Relaxed structures: I4/mmm Gd2BiO2(001) on Pnma Sb2Se3(100)

3 cells of Gd2BiO2(001) on 1 of Sb2Se3(100), with [010] along [010]; the film is strained by +2.8% and −0.1% in the plane and −0.6% along its normal. The learned potential PET-MAD placed the film on the substrate, for up to three pairs of terminations. DFT then relaxed up to 6 Å on each side of the interface, with the rest of the substrate held and the rest of the film rigid, and the same atoms of each slab alone.

The interface (6 Bi, 12 Gd, 12 O, 16 Sb and 24 Se atoms), relaxed in r2SCAN+rVV10:
70
Lattice="3.9915 0 0 0 11.6356 0 0 0 50.4" pbc="T T F"
Se 0.994 2.22 7.23
Se 2.988 5.281 8.048
Sb 2.986 0.526 8.103
Se 0.998 10.084 9.227
Sb 0.992 4.043 9.292
Sb 2.988 7.879 10.209
Se 2.992 1.492 10.481
Se 0.994 6.416 11.312
Sb 0.993 11.212 11.555
Se 2.994 9.385 12.38
Se 0.998 3.567 13.335
Sb 2.994 5.378 14.114
Se 2.994 0.633 14.326
Se 0.998 7.304 15.216
Sb 0.998 1.996 15.496
Sb 2.994 9.64 16.215
Se 2.994 4.331 16.496
Se 0.998 11.002 17.385
Sb 0.998 6.258 17.598
Se 2.994 8.068 18.377
Se 0.998 2.251 19.331
Sb 2.994 0.44 20.11
Se 2.994 5.184 20.323
Se 0.998 10.149 21.212
Sb 0.998 3.822 21.493
Sb 2.994 7.814 22.212
Se 2.994 1.487 22.492
Se 0.998 6.451 23.382
Sb 0.998 11.196 23.594
Se 2.994 9.385 24.373
Se 0.986 3.834 25.509
Se 2.977 0.587 26.31
Sb 2.957 5.358 27.191
Se 0.976 8.866 27.292
Sb 0.98 2.096 27.414
Sb 2.973 10.397 28.58
Sb 0.969 6.726 28.736
Se 2.971 3.692 29.265
Se 0.975 0.42 29.929
Se 2.966 8.738 30.764
Gd 0.97 2.712 31.829
Gd 0.97 6.835 32.071
Gd 0.97 10.498 32.293
O 2.966 2.781 32.864
O 0.97 4.722 32.923
O 2.965 6.661 33.145
O 0.97 0.938 33.209
O 0.97 8.562 33.432
O 2.965 10.595 33.388
Gd 2.966 4.683 34.083
Gd 2.966 0.966 34.285
Gd 2.965 8.576 34.428
Bi 0.969 2.802 36.542
Bi 0.969 6.681 36.542
Bi 0.969 10.559 36.542
Gd 2.954 0.866 38.723
Gd 2.954 4.744 38.723
Gd 2.954 8.623 38.723
O 0.961 0.864 39.765
O 2.956 2.804 39.811
O 0.961 4.743 39.765
O 2.956 6.682 39.811
O 0.961 8.621 39.765
O 2.956 10.561 39.811
Gd 0.958 2.803 40.862
Gd 0.958 6.682 40.862
Gd 0.958 10.56 40.862
Bi 2.956 0.862 43.318
Bi 2.956 4.741 43.318
Bi 2.956 8.619 43.318

The strained slab of I4/mmm Gd2BiO2(001) alone (6 Bi, 12 Gd and 12 O atoms), relaxed in r2SCAN+rVV10:
30
Lattice="3.9915 0 0 0 11.6356 0 0 0 24" pbc="T T F"
Gd 0.966 2.804 6.475
Gd 0.966 6.683 6.475
Gd 0.966 10.561 6.475
O 2.962 2.804 7.4
O 2.962 6.683 7.4
O 2.962 10.561 7.4
O 0.966 0.865 7.465
O 0.966 4.743 7.465
O 0.966 8.622 7.465
Gd 2.962 0.865 8.679
Gd 2.962 4.743 8.68
Gd 2.962 8.622 8.68
Bi 0.966 2.803 10.69
Bi 0.966 6.682 10.69
Bi 0.966 10.56 10.69
Gd 2.951 0.867 12.87
Gd 2.951 4.745 12.87
Gd 2.951 8.624 12.87
O 0.958 0.865 13.912
O 0.958 4.744 13.912
O 0.958 8.622 13.912
O 2.953 2.805 13.958
O 2.953 6.683 13.958
O 2.953 10.562 13.958
Gd 0.955 2.804 15.009
Gd 0.955 6.683 15.009
Gd 0.955 10.561 15.009
Bi 2.952 0.863 17.465
Bi 2.952 4.742 17.465
Bi 2.952 8.62 17.465
